Relaxed surfaces of LiAuF6 (R-3)

Miller indices refer to the conventional cell with roughly a = 4.9 Å, c = 13.6 Å. A slab's termination, or an adsorbate's site, needn't be the most stable one. Unless it was free, the lattice is the bulk crystal's, which may come from another functional.

A (11-26) slab (7 Au, 42 F and 7 Li atoms), relaxed in r2SCAN+rVV10:
56
Lattice="7.2151 0 0 -3.279 7.7604 0 0 0 26.8856" pbc="T T F"
F 0.461 6.133 7.011
F 1.371 3.624 7.152
F 2.842 5.591 8.16
Au 1.039 4.994 8.4
F -0.765 4.382 8.604
Li 4.682 5.16 8.661
F 0.283 1.609 8.772
F -1.96 6.934 8.753
F 0.703 6.405 9.677
F 1.65 3.848 9.824
F 2.733 1.166 9.869
Au 0.969 0.471 10.113
Li 4.542 0.39 10.24
F 3.146 7.514 10.328
F 5.202 2.278 10.44
F 4.215 4.758 10.444
F 0.624 1.775 11.459
F -0.56 4.31 11.52
F -1.626 7.048 11.474
Li 1.304 3.622 11.725
Au 4.906 3.597 11.795
F 4.223 0.223 12.129
F 3.15 2.898 12.057
F 1.952 5.486 12.085
F 5.591 2.439 13.144
F 4.596 4.926 13.125
F 3.394 7.501 13.179
Li -1.965 6.791 13.443
Au 1.643 6.791 13.443
F 0.974 3.383 13.742
F -0.109 6.082 13.706
F 1.969 0.897 13.761
F 4.613 0.336 14.8
F 3.414 2.924 14.829
F 2.342 5.6 14.756
Au 1.658 2.225 15.091
Li 5.26 2.2 15.161
F -0.09 1.512 15.365
F -1.274 4.048 15.426
F -2.303 6.535 15.412
F 2.349 1.065 16.442
F 1.362 3.545 16.445
Li 2.023 5.433 16.646
F 0.139 6.069 16.558
Au -1.619 5.351 16.773
F 3.832 4.656 17.017
F 4.915 1.974 17.061
F 2.582 7.178 17.209
F -0.934 4.214 18.114
F -1.97 6.648 18.132
Li 1.883 0.663 18.225
F 0.114 1.44 18.281
Au 5.525 0.828 18.485
F 3.723 0.232 18.725
F 5.194 2.198 19.734
F 2.824 7.45 19.875

A (2-1-16) slab (7 Au, 42 F and 7 Li atoms), relaxed in r2SCAN+rVV10:
56
Lattice="7.2151 0 0 -3.279 7.7604 0 0 0 27.9047" pbc="T T F"
F 0.024 2.866 7.052
F 0.919 4.878 8.568
F 2.129 2.519 8.67
F 0.022 7.58 8.785
Au 0.325 3.118 8.895
F -1.48 3.732 9.077
F -0.283 1.312 9.218
Li 3.886 3.115 9.202
F 4.314 1.721 10.368
F 3.288 4.456 10.409
F 2.094 7.039 10.394
Au 0.329 7.727 10.642
Li 7.158 0.102 10.7
F 0.635 3.35 10.787
F 1.844 0.662 10.867
F -0.367 5.976 10.916
F 5.36 3.903 12.007
F 4.279 6.368 11.972
F 6.504 1.247 12.091
Li 0.032 4.531 12.226
Au 3.608 4.607 12.291
F 3.916 0.145 12.535
F 2.945 2.842 12.583
F 1.848 5.291 12.564
F 0.336 3.148 13.649
F 1.423 0.688 13.652
F -0.662 5.756 13.747
Au -0.329 1.385 13.952
Li 3.279 1.385 13.952
F 3.941 4.776 14.157
F 5.135 2.083 14.253
F 2.943 7.383 14.256
F 1.431 5.24 15.341
F 0.334 7.689 15.322
F 2.642 2.626 15.37
Au -0.329 5.924 15.613
Li 3.247 6.001 15.678
F 0.054 1.524 15.814
F -1 4.164 15.933
F -2.081 6.628 15.898
F 4.714 2.109 17.038
F 3.646 4.555 16.989
F 2.644 7.181 17.117
Li -0.6 2.669 17.205
Au 2.95 2.804 17.263
F 2.244 1.05 17.537
F 1.185 3.492 17.511
F -0.009 6.075 17.496
F -0.374 1.459 18.687
Li -0.607 7.416 18.703
F -2.456 6.799 18.827
Au 2.954 7.413 19.01
F 3.257 2.951 19.12
F 4.429 0.252 19.234
F 2.36 5.653 19.337
F 3.255 7.666 20.853

A (01-12) slab (5 Au, 30 F and 5 Li atoms), relaxed in r2SCAN+rVV10 with the first 14 atoms held:
40
Lattice="4.864 0 0 0 5.3291 0 0 0 32.0222" pbc="T T F"
F 1.628 1.91 12.974
F 0.881 4.516 12.989
F 3.18 3.782 14.172
F 4.116 1.107 14.27
F 1.551 0.373 15.453
F 0.804 2.978 15.469
Au 0 1.335 16.011
Li 2.432 3.999 16.011
F 3.313 2.296 16.569
F 4.06 5.02 16.554
F 0.748 1.562 17.752
F 1.684 4.216 17.85
F 3.236 0.759 19.049
F 3.983 3.483 19.033
F 4.163 0.218 7.057
F 0.858 2.062 8.236
F 1.556 4.768 8.253
Au 0.018 0.436 8.789
Li 2.389 3.125 8.942
F 3.339 1.433 9.309
F 4.049 4.131 9.325
F 0.75 0.668 10.556
F 1.663 3.325 10.701
F 3.976 2.591 11.861
F 3.235 5.194 11.88
Li 0.013 0.885 12.39
Au 2.43 3.554 12.433
Li 4.851 1.784 19.632
Au 2.434 4.444 19.589
F 1.629 2.804 20.142
F 0.888 0.079 20.162
F 3.201 4.673 21.321
F 4.114 2.001 21.466
F 1.525 1.236 22.713
F 0.815 3.867 22.697
Li 2.475 4.873 23.08
Au 4.846 2.233 23.233
F 4.006 0.607 23.786
F 3.308 3.23 23.769
F 0.701 2.451 24.965
